Relaxed point defects in BTe (R-3m)

Each is one defect in a periodic cell, named by the atoms that it adds and removes. Nearby atoms may have rearranged, and its site needn't be the most stable one. Unless it was free, the lattice is the bulk crystal's, which may come from another functional.

One B vacancy (B23Te24, charge -3), relaxed in r2SCAN+rVV10:
47
Lattice="-7.1438 2.0622 -7.5043 -1.7859 -7.2178 -7.5043 -8.9297 1.0311 7.5043" pbc="T T T"
Te -5.34 -5.167 -9.379
Te -8.919 -5.148 -9.389
Te -10.725 -2.082 -9.385
Te -7.141 -2.055 -9.376
B -14.283 -4.15 -8.352
B -10.713 -4.144 -8.359
B -7.126 -4.115 -8.368
B -8.951 -1.038 -8.351
B -14.274 -4.109 -6.683
B -10.686 -4.136 -6.681
B -7.124 -4.116 -6.691
B -3.594 -4.128 -6.693
B -8.917 -1.058 -6.683
B -5.375 -1.057 -6.687
B -12.491 -1.028 -6.682
Te -3.559 -6.183 -5.767
Te -7.139 0.005 -5.761
Te -7.152 -6.171 -5.658
Te -16.056 -3.079 -5.739
Te -12.472 -3.095 -5.661
Te -10.699 0.012 -5.676
Te -8.919 -3.103 -5.65
Te -5.342 -3.088 -5.646
Te -7.161 -4.137 -1.858
Te -12.515 -1.033 -1.904
Te -8.935 -1.025 -1.891
Te -5.38 -1.033 -1.883
Te -10.707 2.051 -1.882
Te -10.721 -4.126 -1.795
Te -1.784 -1.038 -1.772
Te -14.297 2.058 -1.784
B -12.482 -3.068 -0.86
B -8.944 -3.073 -0.851
B -5.368 -3.096 -0.854
B -14.263 0.006 -0.854
B -10.733 -0.008 -0.855
B -7.167 0.015 -0.863
B -3.584 -0.012 -0.849
B -8.906 -3.09 0.817
B -10.732 -0.009 0.822
B -7.141 0.024 0.814
B -3.58 0.028 0.819
Te -10.718 -2.066 1.832
Te -7.135 -2.034 1.84
Te -12.516 1.041 1.835
Te -8.938 1.025 1.839
B -8.953 1.014 7.441

One B vacancy (B23Te24, charge -2, atomic moments summing to 0.5 μB), loosely relaxed in r2SCAN+rVV10:
47
Lattice="-7.1438 2.0622 -7.5043 -1.7859 -7.2178 -7.5043 -8.9297 1.0311 7.5043" pbc="T T T"
Te -8.924 -5.163 -9.397
Te -5.335 -5.173 -9.352
Te -10.76 -2.091 -9.415
Te -7.145 -2.08 -9.411
B -10.72 -4.136 -8.371
B -7.135 -4.127 -8.365
B -8.972 -1.076 -8.403
B -14.284 -4.132 -8.323
B -10.691 -4.107 -6.694
B -7.128 -4.103 -6.687
B -12.489 -1.021 -6.661
B -8.923 -1.037 -6.73
B -5.372 -1.017 -6.747
B -14.272 -4.089 -6.649
B -3.614 -4.114 -6.623
Te -7.139 0.221 -6.062
Te -12.462 -3.095 -5.658
Te -8.905 -3.063 -5.673
Te -5.38 -3.016 -5.659
Te -10.69 0.013 -5.664
Te -7.17 -6.155 -5.647
Te -3.662 -6.111 -5.554
Te -15.993 -3.049 -5.604
Te -12.468 -1.093 -1.904
Te -8.924 -1.051 -1.861
Te -10.729 2.037 -1.868
Te -7.165 -4.131 -1.838
Te -1.782 -1.053 -1.799
Te -5.359 -1.028 -1.844
Te -14.3 2.033 -1.824
Te -10.712 -4.169 -1.731
B -14.245 -0.036 -0.915
B -12.483 -3.103 -0.795
B -8.94 -3.095 -0.794
B -5.368 -3.097 -0.834
B -10.721 -0.022 -0.846
B -7.156 0.017 -0.84
B -3.575 0.007 -0.793
B -10.726 -0.008 0.831
B -7.146 0.035 0.833
B -8.898 -3.095 0.879
B -3.575 0.048 0.883
Te -12.519 1.042 1.822
Te -8.94 1.048 1.837
Te -10.716 -2.057 1.868
Te -7.128 -2.013 1.864
B -8.918 0.69 7.006

One Te vacancy (B24Te23, charge +2), loosely relaxed in r2SCAN+rVV10:
47
Lattice="-7.1438 2.0622 -7.5043 -1.7859 -7.2178 -7.5043 -8.9297 1.0311 7.5043" pbc="T T T"
B -8.929 -5.158 -14.219
Te -10.686 -2.112 -9.353
Te -5.381 -5.148 -9.345
Te -7.149 -2.095 -9.341
B -14.34 -4.125 -8.405
B -8.934 -1.039 -8.311
B -11.078 -3.931 -8.141
B -6.77 -3.915 -8.131
B -14.304 -4.136 -6.726
B -3.547 -4.141 -6.708
B -12.474 -1.008 -6.715
B -5.354 -1.005 -6.703
B -10.633 -4.174 -6.598
B -7.22 -4.17 -6.59
B -8.923 -1.024 -6.641
Te -3.552 -6.182 -5.66
Te -16.075 -3.091 -5.686
Te -12.52 -3.086 -5.742
Te -5.327 -3.076 -5.737
Te -7.13 0.014 -5.659
Te -7.124 -6.19 -5.588
Te -8.925 -3.072 -5.587
Te -10.718 -0.003 -5.629
Te -10.723 -4.147 -1.933
Te -7.147 -4.131 -1.919
Te -1.825 -1.058 -1.863
Te -12.488 -1.028 -1.892
Te -14.311 2.055 -1.93
Te -8.919 -1.01 -1.845
Te -5.383 -0.985 -1.845
Te -10.688 2.052 -1.849
B -12.453 -3.087 -0.883
B -8.95 -3.146 -0.9
B -5.377 -3.107 -0.895
B -14.257 0.033 -0.877
B -10.714 0 -0.823
B -3.577 0.001 -0.81
B -7.155 -0.405 -0.646
B -8.948 -3.1 0.779
B -10.721 -0.002 0.848
B -3.562 0 0.86
B -7.139 0.104 0.897
Te -10.705 -2.065 1.848
Te -7.158 -2.07 1.763
Te -12.499 1.047 1.854
Te -8.945 1.021 1.915
B -8.946 1.018 6.619

One Te vacancy (B24Te23, charge -1, atomic moments summing to 0.5 μB), relaxed in r2SCAN+rVV10:
47
Lattice="-7.1438 2.0622 -7.5043 -1.7859 -7.2178 -7.5043 -8.9297 1.0311 7.5043" pbc="T T T"
B -8.939 -5.161 -14.194
Te -5.4 -5.142 -9.362
Te -10.681 -2.136 -9.374
Te -7.147 -2.109 -9.368
B -14.305 -4.119 -8.356
B -8.932 -1.053 -8.357
B -10.85 -4.06 -8.281
B -7.005 -4.046 -8.299
B -14.286 -4.114 -6.68
B -10.693 -4.145 -6.66
B -7.139 -4.125 -6.668
B -3.565 -4.123 -6.674
B -12.501 -1.034 -6.69
B -8.932 -1.037 -6.683
B -5.352 -1.031 -6.676
Te -3.569 -6.187 -5.657
Te -16.084 -3.099 -5.657
Te -10.715 0 -5.657
Te -7.146 0.004 -5.663
Te -7.138 -6.182 -5.64
Te -12.541 -3.057 -5.604
Te -8.926 -3.089 -5.649
Te -5.318 -3.069 -5.611
Te -10.718 -4.133 -1.864
Te -7.13 -4.12 -1.874
Te -1.825 -1.053 -1.87
Te -12.501 -1.034 -1.856
Te -5.404 -0.974 -1.864
Te -14.299 2.063 -1.864
Te -8.901 -1.004 -1.839
Te -10.674 2.07 -1.848
B -5.335 -3.088 -0.87
B -12.501 -3.104 -0.846
B -8.929 -3.113 -0.849
B -7.153 -0.164 -0.77
B -14.298 0.006 -0.848
B -10.711 0.005 -0.84
B -3.592 0.011 -0.845
B -8.915 -3.099 0.828
B -10.71 0.004 0.832
B -3.577 -0.003 0.829
B -7.146 0.03 0.85
Te -10.701 -2.059 1.853
Te -7.127 -2.105 1.897
Te -12.494 1.044 1.853
Te -8.929 1.032 1.876
B -8.95 1.023 6.646

One interstitial B atom (B25Te24, charge +1), loosely relaxed in r2SCAN+rVV10:
49
Lattice="-7.1438 2.0622 -7.5043 -1.7859 -7.2178 -7.5043 -8.9297 1.0311 7.5043" pbc="T T T"
B -8.95 -5.164 -14.151
Te -8.941 -5.133 -9.357
Te -5.373 -5.091 -9.32
Te -10.743 -2.052 -9.345
Te -7.184 -2.041 -9.325
B -14.321 -4.115 -8.335
B -10.729 -4.121 -8.331
B -7.173 -4.091 -8.301
B -8.966 -0.999 -8.288
B -14.315 -4.121 -6.662
B -10.729 -4.132 -6.659
B -12.524 -1.015 -6.659
B -7.175 -4.1 -6.626
B -3.608 -4.018 -6.614
B -8.952 -0.989 -6.612
Te -3.555 -6.149 -5.69
Te -12.527 -3.102 -5.66
Te -7.154 -6.159 -5.623
Te -16.094 -3.096 -5.628
Te -8.957 -3.081 -5.612
Te -5.408 -3.067 -5.584
Te -10.761 0.022 -5.647
Te -7.298 0.1 -5.502
Te -12.471 -1.045 -2.252
Te -5.376 -1.005 -1.868
Te -14.319 2.085 -1.858
Te -10.715 -4.11 -1.83
Te -7.164 -4.11 -1.844
Te -8.937 -1.04 -1.845
Te -1.816 -1.011 -1.835
Te -10.747 2.058 -1.831
B -12.459 -3.011 -0.861
B -10.769 -0.068 -0.892
B -14.266 -0.003 -0.95
B -8.94 -3.082 -0.799
B -5.38 -3.072 -0.829
B -7.146 0.022 -0.835
B -3.593 0.036 -0.826
B -12.167 -1.328 0.08
B -13.56 -0.423 0.53
B -10.817 -0.034 0.848
B -7.144 0.013 0.841
B -3.588 0.031 0.846
B -8.938 -3.1 0.881
Te -8.941 1.005 1.811
Te -7.152 -2.054 1.872
Te -12.534 1.053 1.89
Te -10.704 -2.065 1.993
B -8.958 1.035 6.694

One interstitial B atom (B25Te24, charge -1), relaxed in r2SCAN+rVV10:
49
Lattice="-7.1438 2.0622 -7.5043 -1.7859 -7.2178 -7.5043 -8.9297 1.0311 7.5043" pbc="T T T"
B -8.93 -5.156 -14.199
Te -10.671 -2.033 -9.351
Te -8.846 -5.108 -9.274
Te -5.342 -5.12 -9.324
Te -7.099 -2.073 -9.32
B -10.702 -4.098 -8.354
B -14.28 -4.127 -8.346
B -8.886 -1.013 -8.314
B -7.047 -4.072 -8.146
B -3.553 -3.846 -6.851
B -5.1 -1.165 -6.85
B -14.285 -4.133 -6.681
B -10.734 -4.1 -6.687
B -12.458 -1.005 -6.645
B -8.87 -1.022 -6.642
B -7.175 -4.149 -6.446
B -4.69 -2.714 -6.352
Te -3.557 -6.046 -5.709
Te -16.081 -3.097 -5.675
Te -12.508 -3.087 -5.665
Te -7.018 -0.055 -5.716
Te -7.181 -6.268 -5.622
Te -9.014 -3.085 -5.618
Te -10.65 0.031 -5.626
Te -5.842 -3.387 -4.676
Te -12.418 -0.981 -2.047
Te -10.653 -4.128 -1.947
Te -8.883 -1.024 -1.918
Te -1.769 -1.02 -1.851
Te -14.269 2.114 -1.945
Te -10.684 2.105 -1.915
Te -7.149 -4.12 -1.762
Te -5.317 -1 -1.846
B -12.397 -3.038 -0.995
B -14.191 0.066 -0.991
B -10.668 0.033 -0.92
B -8.929 -3.071 -0.834
B -5.323 -3.065 -0.817
B -7.126 0.003 -0.847
B -3.538 0.031 -0.806
B -8.935 -3.083 0.834
B -10.649 0.037 0.762
B -7.137 -0.031 0.817
B -3.535 0.037 0.867
Te -7.148 -2.067 1.845
Te -10.688 -1.992 1.811
Te -12.432 1.023 1.805
Te -8.908 1.048 1.812
B -8.907 1.052 6.639

One interstitial B atom (B25Te24, charge -3), relaxed in r2SCAN+rVV10:
49
Lattice="-7.1438 2.0622 -7.5043 -1.7859 -7.2178 -7.5043 -8.9297 1.0311 7.5043" pbc="T T T"
B -8.951 -5.179 -14.04
Te -8.925 -5.117 -9.341
Te -10.765 -2.061 -9.299
Te -7.221 -1.998 -9.305
Te -5.283 -5.036 -9.238
B -14.316 -4.134 -8.323
B -10.756 -4.149 -8.29
B -7.143 -4.069 -8.305
B -8.983 -0.988 -8.261
B -14.309 -4.12 -6.651
B -10.695 -4.133 -6.62
B -7.127 -4.069 -6.631
B -12.546 -1.007 -6.614
B -8.958 -0.967 -6.601
B -3.553 -4.325 -6.417
Te -12.514 -3.096 -5.653
Te -5.279 -3.036 -5.71
Te -7.092 -6.137 -5.595
Te -16.074 -3.057 -5.586
Te -8.94 -3.026 -5.618
Te -10.758 0.002 -5.607
Te -7.205 -0.018 -5.572
Te -3.565 -6.3 -5.452
Te -12.906 -0.711 -2.836
Te -7.157 -4.116 -1.817
Te -8.906 -1.035 -1.763
Te -5.331 -0.979 -1.784
Te -1.795 -0.983 -1.78
Te -10.765 1.963 -1.785
Te -14.384 2.152 -1.802
Te -10.746 -4.09 -1.742
B -14.201 0.007 -1.085
B -8.936 -3.093 -0.781
B -5.392 -3.068 -0.785
B -12.099 -1.314 -0.843
B -10.688 -0.187 -0.798
B -7.116 0.056 -0.786
B -3.545 0.082 -0.753
B -12.317 -2.983 -0.557
B -13.333 -0.497 0.291
B -11.5 -0.446 0.561
B -8.988 -3.063 0.888
B -3.545 0.013 0.921
B -7.128 0.107 0.886
Te -7.206 -1.984 1.827
Te -12.575 1.096 1.881
Te -10.77 -2.059 1.966
Te -8.8 1.124 2.004
B -8.945 1.093 6.8

One interstitial B atom (B25Te24, charge -2, atomic moments summing to 0.6 μB), relaxed in r2SCAN+rVV10:
49
Lattice="-7.1438 2.0622 -7.5043 -1.7859 -7.2178 -7.5043 -8.9297 1.0311 7.5043" pbc="T T T"
B -8.96 -5.181 -14.023
Te -8.919 -5.116 -9.332
Te -10.727 -2.048 -9.31
Te -7.159 -2.034 -9.32
Te -5.278 -5.05 -9.227
B -14.319 -4.105 -8.335
B -10.728 -4.123 -8.284
B -7.133 -4.087 -8.286
B -8.93 -0.99 -8.269
B -14.306 -4.105 -6.664
B -10.677 -4.128 -6.616
B -7.126 -4.084 -6.613
B -12.538 -1.014 -6.636
B -8.916 -0.985 -6.603
B -3.571 -4.333 -6.396
Te -12.506 -3.097 -5.653
Te -5.295 -3.042 -5.666
Te -7.102 -6.159 -5.598
Te -16.078 -3.058 -5.596
Te -8.926 -3.033 -5.607
Te -10.742 -0.015 -5.639
Te -7.205 -0.004 -5.516
Te -3.573 -6.302 -5.427
Te -12.727 -0.61 -2.825
Te -7.16 -4.102 -1.837
Te -8.943 -1.034 -1.798
Te -5.337 -0.983 -1.795
Te -1.785 -0.985 -1.769
Te -10.747 2.03 -1.791
Te -14.38 2.149 -1.798
Te -10.758 -4.089 -1.726
B -14.152 -0.008 -1.079
B -10.78 -0.128 -0.892
B -8.943 -3.082 -0.783
B -5.38 -3.067 -0.806
B -12.242 -1.337 -0.775
B -7.138 0.053 -0.794
B -3.548 0.066 -0.751
B -12.387 -3.028 -0.548
B -13.38 -0.488 0.359
B -11.54 -0.458 0.54
B -8.981 -3.058 0.888
B -3.544 0.01 0.924
B -7.137 0.089 0.881
Te -7.187 -2.001 1.83
Te -10.775 -2.054 1.949
Te -12.579 1.09 1.851
Te -8.842 1.09 1.943
B -8.947 1.09 6.817

One interstitial Te atom (B24Te25, charge +2), relaxed in r2SCAN+rVV10:
49
Lattice="-7.1438 2.0622 -7.5043 -1.7859 -7.2178 -7.5043 -8.9297 1.0311 7.5043" pbc="T T T"
B -8.941 -5.071 -14.4
Te -10.806 -2.101 -9.36
Te -7.141 -2.085 -9.407
Te -5.374 -5.147 -9.318
Te -8.931 -5.052 -8.759
B -8.99 -1.061 -8.458
B -14.285 -4.129 -8.335
B -7.012 -4.023 -8.191
B -10.832 -4.034 -8.122
B -9.042 -1.088 -6.783
B -5.229 -1.063 -6.792
B -3.55 -4.058 -6.701
B -14.279 -4.095 -6.644
B -12.508 -1.032 -6.56
B -10.769 -4.065 -6.453
B -7.081 -4.065 -6.517
Te -7.141 -0.021 -6.259
Te -3.518 -6.136 -5.726
Te -16.124 -3.109 -5.736
Te -8.907 -3.02 -5.554
Te -5.27 -3.015 -5.595
Te -10.693 0.004 -5.623
Te -7.068 -6.138 -5.486
Te -12.571 -3.064 -5.487
Te -7.514 0.839 -3.669
Te -10.706 -4.05 -1.954
Te -14.242 2.079 -1.956
Te -12.433 -1.015 -1.932
Te -1.843 -1.031 -1.934
Te -7.127 -4.121 -1.816
Te -10.678 2.079 -1.789
Te -5.361 -1.028 -1.698
Te -8.858 -0.992 -1.63
B -14.235 -0.001 -0.966
B -12.486 -3.062 -0.879
B -8.919 -3.198 -0.807
B -10.723 0.027 -0.793
B -3.548 0.014 -0.779
B -5.366 -3.098 -0.735
B -7.081 -0.011 -0.523
B -8.925 -3.007 0.882
B -10.696 0.043 0.9
B -3.555 0.026 0.903
B -7.111 -0.002 1.135
Te -10.713 -2.026 1.881
Te -12.518 1.063 1.866
Te -7.139 -2.097 2.02
Te -8.954 1.061 2.022
B -8.928 1.078 6.45

B in place of one Te atom (B25Te23, charge -1), relaxed in r2SCAN+rVV10:
48
Lattice="-7.1438 2.0622 -7.5043 -1.7859 -7.2178 -7.5043 -8.9297 1.0311 7.5043" pbc="T T T"
B -8.916 -5.162 -14.204
Te -5.457 -5.185 -9.347
Te -7.205 -2.151 -9.344
Te -10.666 -2.133 -9.345
B -8.94 -5.173 -8.635
B -10.426 -4.295 -8.353
B -7.442 -4.307 -8.356
B -14.249 -4.143 -8.366
B -8.929 -1.042 -8.351
B -10.673 -4.157 -6.674
B -7.191 -4.162 -6.676
B -14.276 -4.143 -6.691
B -3.582 -4.141 -6.688
B -5.362 -1.053 -6.683
B -12.504 -1.045 -6.691
B -8.927 -1.043 -6.67
Te -3.554 -6.199 -5.657
Te -16.062 -3.102 -5.673
Te -12.483 -3.111 -5.684
Te -5.376 -3.118 -5.675
Te -10.719 -0.013 -5.656
Te -7.137 0.002 -5.661
Te -7.131 -6.204 -5.613
Te -8.93 -3.093 -5.603
Te -10.732 -4.116 -1.876
Te -7.137 -4.131 -1.878
Te -12.521 -1.053 -1.862
Te -1.791 -1.041 -1.86
Te -14.278 2.027 -1.876
Te -8.896 -0.966 -1.843
Te -5.38 -0.985 -1.844
Te -10.63 2.043 -1.845
B -12.555 -3.112 -0.858
B -8.92 -3.067 -0.861
B -5.347 -3.102 -0.862
B -14.322 -0.052 -0.853
B -10.717 -0.012 -0.855
B -7.139 0.323 -0.876
B -3.576 -0.01 -0.847
B -8.927 -3.097 0.814
B -10.715 -0.013 0.826
B -7.138 0.042 0.807
B -3.568 -0.012 0.834
Te -10.722 -2.074 1.842
Te -7.144 -2.041 1.804
Te -12.502 1.014 1.847
Te -8.936 1.014 1.886
B -8.92 1.029 6.634

B in place of one Te atom (B25Te23, charge -3), relaxed in r2SCAN+rVV10:
48
Lattice="-7.1438 2.0622 -7.5043 -1.7859 -7.2178 -7.5043 -8.9297 1.0311 7.5043" pbc="T T T"
B -8.936 -5.165 -14.211
Te -5.449 -5.165 -9.351
Te -10.686 -2.115 -9.379
Te -7.193 -2.135 -9.348
B -8.938 -5.16 -8.647
B -10.375 -4.303 -8.357
B -14.259 -4.132 -8.383
B -8.937 -1.042 -8.353
B -7.474 -4.314 -8.334
B -10.632 -4.171 -6.704
B -7.218 -4.171 -6.685
B -14.274 -4.115 -6.708
B -3.572 -4.13 -6.695
B -12.492 -1.031 -6.723
B -8.93 -1.034 -6.677
B -5.355 -1.047 -6.69
Te -3.565 -6.195 -5.659
Te -16.055 -3.089 -5.686
Te -12.522 -3.068 -5.688
Te -5.33 -3.09 -5.667
Te -10.719 -0.002 -5.658
Te -7.14 0.006 -5.665
Te -7.149 -6.188 -5.632
Te -8.93 -3.096 -5.629
Te -10.707 -4.118 -1.878
Te -7.122 -4.122 -1.88
Te -12.52 -1.047 -1.857
Te -8.893 -0.975 -1.857
Te -5.4 -0.978 -1.875
Te -1.811 -1.044 -1.861
Te -14.28 2.056 -1.877
Te -10.644 2.052 -1.851
B -12.55 -3.119 -0.868
B -8.917 -3.072 -0.878
B -5.306 -3.067 -0.893
B -14.331 -0.039 -0.862
B -10.705 0.001 -0.861
B -3.588 -0.001 -0.85
B -7.135 0.387 -0.855
B -8.909 -3.099 0.795
B -10.707 -0.003 0.812
B -3.57 -0.007 0.829
B -7.145 0.085 0.794
Te -10.704 -2.067 1.823
Te -7.128 -2.097 1.815
Te -12.494 1.034 1.82
Te -8.922 1.032 1.862
B -8.95 1.018 6.631

B in place of one Te atom (B25Te23, charge -2, atomic moments summing to 0.5 μB), loosely relaxed in r2SCAN+rVV10:
48
Lattice="-7.1438 2.0622 -7.5043 -1.7859 -7.2178 -7.5043 -8.9297 1.0311 7.5043" pbc="T T T"
B -8.919 -5.155 -14.211
Te -5.459 -5.171 -9.361
Te -10.676 -2.119 -9.368
Te -7.2 -2.141 -9.356
B -8.94 -5.164 -8.654
B -10.398 -4.295 -8.356
B -14.249 -4.139 -8.383
B -8.932 -1.04 -8.356
B -7.458 -4.306 -8.343
B -10.661 -4.153 -6.694
B -7.192 -4.153 -6.683
B -14.275 -4.128 -6.708
B -3.574 -4.131 -6.696
B -12.498 -1.031 -6.714
B -8.926 -1.036 -6.678
B -5.356 -1.044 -6.693
Te -3.556 -6.193 -5.668
Te -16.06 -3.093 -5.678
Te -12.503 -3.086 -5.697
Te -5.35 -3.097 -5.674
Te -10.714 -0.002 -5.663
Te -7.136 0.013 -5.671
Te -7.137 -6.191 -5.621
Te -8.931 -3.085 -5.614
Te -10.72 -4.111 -1.876
Te -7.131 -4.13 -1.876
Te -12.516 -1.046 -1.857
Te -8.893 -0.964 -1.861
Te -5.388 -0.979 -1.862
Te -1.797 -1.041 -1.866
Te -14.278 2.046 -1.878
Te -10.629 2.053 -1.857
B -12.557 -3.113 -0.868
B -8.915 -3.06 -0.877
B -5.331 -3.081 -0.885
B -14.326 -0.041 -0.864
B -10.711 0 -0.866
B -3.582 0.002 -0.852
B -7.137 0.358 -0.863
B -8.92 -3.094 0.797
B -10.714 -0.004 0.811
B -3.571 -0.003 0.827
B -7.138 0.054 0.799
Te -10.71 -2.063 1.829
Te -7.139 -2.071 1.804
Te -12.498 1.031 1.827
Te -8.933 1.023 1.874
B -8.931 1.031 6.628

Te in place of one B atom (B23Te25, charge +1), loosely relaxed in r2SCAN+rVV10:
48
Lattice="-7.1438 2.0622 -7.5043 -1.7859 -7.2178 -7.5043 -8.9297 1.0311 7.5043" pbc="T T T"
Te -8.717 -5.058 -14.316
Te -8.966 -5.167 -9.452
Te -5.355 -5.188 -9.396
Te -10.758 -2.093 -9.358
Te -7.165 -2.04 -9.392
B -10.714 -4.149 -8.357
B -7.16 -4.129 -8.435
B -8.954 -1.036 -8.387
B -14.331 -4.081 -8.203
B -7.129 -4.119 -6.759
B -10.683 -4.156 -6.693
B -3.566 -4.12 -6.686
B -8.962 -1.052 -6.707
B -5.346 -1.042 -6.666
B -12.49 -1.021 -6.631
B -14.264 -4.071 -6.506
Te -7.162 -6.144 -5.712
Te -8.906 -3.127 -5.715
Te -5.353 -3.102 -5.707
Te -3.765 -6.104 -5.55
Te -12.387 -3.1 -5.626
Te -10.7 0.009 -5.637
Te -7.179 -0.238 -5.516
Te -15.499 -2.76 -5.038
Te -1.962 -1.132 -2.092
Te -10.71 -4.055 -1.982
Te -14.223 2.029 -1.977
Te -5.408 -1.049 -1.86
Te -7.164 -4.136 -1.782
Te -8.97 -1.078 -1.774
Te -12.529 -1.041 -1.842
Te -10.771 2.049 -1.77
B -12.52 -3.12 -0.862
B -7.171 0.028 -0.866
B -3.597 -0.014 -0.881
B -5.366 -3.091 -0.802
B -14.325 0.003 -0.844
B -10.754 -0.019 -0.779
B -8.916 -3.147 -0.694
B -7.147 0.047 0.803
B -3.601 -0.026 0.798
B -10.748 -0.024 0.895
B -8.865 -3.097 1
Te -10.729 -2.088 1.905
Te -7.093 -1.939 1.871
Te -12.528 1.033 1.916
Te -8.929 1.032 1.856
B -9.063 0.964 6.059

Te in place of one B atom (B23Te25, charge +3), relaxed in r2SCAN+rVV10:
48
Lattice="-7.1438 2.0622 -7.5043 -1.7859 -7.2178 -7.5043 -8.9297 1.0311 7.5043" pbc="T T T"
Te -8.899 -5.147 -14.18
Te -8.941 -5.163 -9.39
Te -5.36 -5.161 -9.377
Te -10.72 -2.072 -9.357
Te -7.146 -2.061 -9.374
B -10.709 -4.131 -8.354
B -7.152 -4.127 -8.373
B -14.28 -4.087 -8.324
B -8.919 -1.047 -8.35
B -10.713 -4.167 -6.683
B -7.15 -4.127 -6.699
B -3.567 -4.103 -6.662
B -8.976 -1.075 -6.669
B -12.487 -1.023 -6.665
B -14.218 -4.121 -6.643
B -5.337 -1.038 -6.648
Te -7.184 -6.17 -5.655
Te -8.94 -3.131 -5.656
Te -5.362 -3.098 -5.665
Te -12.434 -3.083 -5.639
Te -10.714 0.007 -5.621
Te -3.886 -6.029 -5.425
Te -15.728 -2.884 -5.394
Te -7.177 -0.354 -5.399
Te -10.701 -4.024 -1.965
Te -1.875 -1.087 -1.982
Te -14.193 2.016 -1.965
Te -7.13 -4.119 -1.862
Te -5.366 -1.034 -1.855
Te -12.517 -1.038 -1.825
Te -8.945 -1.037 -1.837
Te -10.724 2.052 -1.83
B -7.15 0.003 -0.855
B -3.578 0.02 -0.851
B -12.524 -3.112 -0.837
B -8.895 -3.1 -0.82
B -5.349 -3.087 -0.835
B -14.317 -0.009 -0.823
B -10.731 -0.003 -0.81
B -7.172 0.026 0.816
B -3.628 -0.018 0.83
B -8.891 -3.035 0.861
B -10.726 -0.012 0.867
Te -10.715 -2.068 1.895
Te -7.101 -2.004 1.866
Te -12.507 1.043 1.896
Te -8.935 1.028 1.874
B -8.931 1.029 6.104

Te in place of one B atom (B23Te25, charge -1), loosely relaxed in r2SCAN+rVV10:
48
Lattice="-7.1438 2.0622 -7.5043 -1.7859 -7.2178 -7.5043 -8.9297 1.0311 7.5043" pbc="T T T"
Te -8.817 -4.955 -14.442
Te -8.932 -5.139 -9.47
Te -10.742 -2.042 -9.371
Te -7.164 -2.018 -9.41
Te -5.335 -5.169 -9.338
B -10.697 -4.122 -8.398
B -7.15 -4.093 -8.408
B -8.941 -0.992 -8.389
B -14.336 -4.087 -8.283
B -10.67 -4.114 -6.736
B -7.128 -4.078 -6.731
B -8.946 -0.995 -6.711
B -5.39 -0.954 -6.737
B -14.278 -4.059 -6.584
B -3.614 -4.14 -6.562
B -12.474 -0.997 -6.639
Te -7.216 -6.123 -5.702
Te -12.395 -3.087 -5.681
Te -8.91 -3.072 -5.732
Te -5.379 -2.984 -5.711
Te -7.16 -0.069 -5.617
Te -10.694 0.037 -5.625
Te -4.086 -5.883 -5.143
Te -15.499 -2.773 -5.106
Te -14.13 2.011 -2.15
Te -1.944 -1.086 -2.093
Te -10.709 -4.054 -1.996
Te -7.145 -4.107 -1.814
Te -12.51 -1.08 -1.815
Te -8.955 -1.066 -1.805
Te -5.358 -0.995 -1.814
Te -10.744 2.046 -1.803
B -14.302 0.059 -0.912
B -7.177 0.057 -0.874
B -12.507 -3.144 -0.756
B -5.356 -3.06 -0.807
B -10.743 -0.017 -0.791
B -3.543 0.038 -0.765
B -8.911 -3.141 -0.726
B -7.179 0.087 0.785
B -10.757 -0.024 0.882
B -3.574 0.063 0.928
B -8.867 -3.09 0.973
Te -7.103 -1.924 1.837
Te -8.95 1.065 1.817
Te -10.72 -2.075 1.911
Te -12.55 1.065 1.851
B -8.931 0.915 5.97

Te in place of one B atom (B23Te25, charge -3), loosely relaxed in r2SCAN+rVV10:
48
Lattice="-7.1438 2.0622 -7.5043 -1.7859 -7.2178 -7.5043 -8.9297 1.0311 7.5043" pbc="T T T"
Te -8.754 -5.095 -14.478
Te -8.921 -5.142 -9.458
Te -5.337 -5.186 -9.341
Te -10.705 -2.052 -9.327
Te -7.161 -2.022 -9.334
B -10.715 -4.163 -8.393
B -7.146 -4.114 -8.368
B -14.378 -4.1 -8.299
B -8.902 -0.995 -8.272
B -10.68 -4.182 -6.741
B -7.114 -4.114 -6.692
B -3.57 -4.213 -6.634
B -14.32 -4.093 -6.598
B -12.481 -1.018 -6.65
B -8.902 -1.045 -6.583
B -5.43 -0.983 -6.61
Te -7.181 -6.168 -5.691
Te -8.936 -3.162 -5.703
Te -12.406 -3.116 -5.705
Te -5.315 -3.079 -5.704
Te -10.706 0.005 -5.612
Te -3.984 -5.968 -5.234
Te -15.541 -2.788 -5.158
Te -7.169 -0.508 -5.187
Te -14.165 2 -2.154
Te -10.716 -3.98 -2.15
Te -1.932 -1.113 -2.059
Te -7.148 -4.122 -1.843
Te -12.555 -1.053 -1.789
Te -8.972 -1.039 -1.829
Te -5.345 -1.015 -1.818
Te -10.76 2.038 -1.826
B -7.177 0.041 -0.879
B -12.476 -3.161 -0.813
B -8.951 -3.161 -0.8
B -5.354 -3.084 -0.817
B -10.758 -0.02 -0.791
B -3.525 0.008 -0.775
B -14.342 0.085 -0.798
B -7.168 0.062 0.779
B -8.9 -3.133 0.901
B -10.776 -0.045 0.879
B -3.554 0.016 0.916
Te -7.116 -1.963 1.802
Te -8.956 1.016 1.809
Te -10.723 -2.125 1.861
Te -12.556 1.051 1.876
B -8.92 1.038 5.941
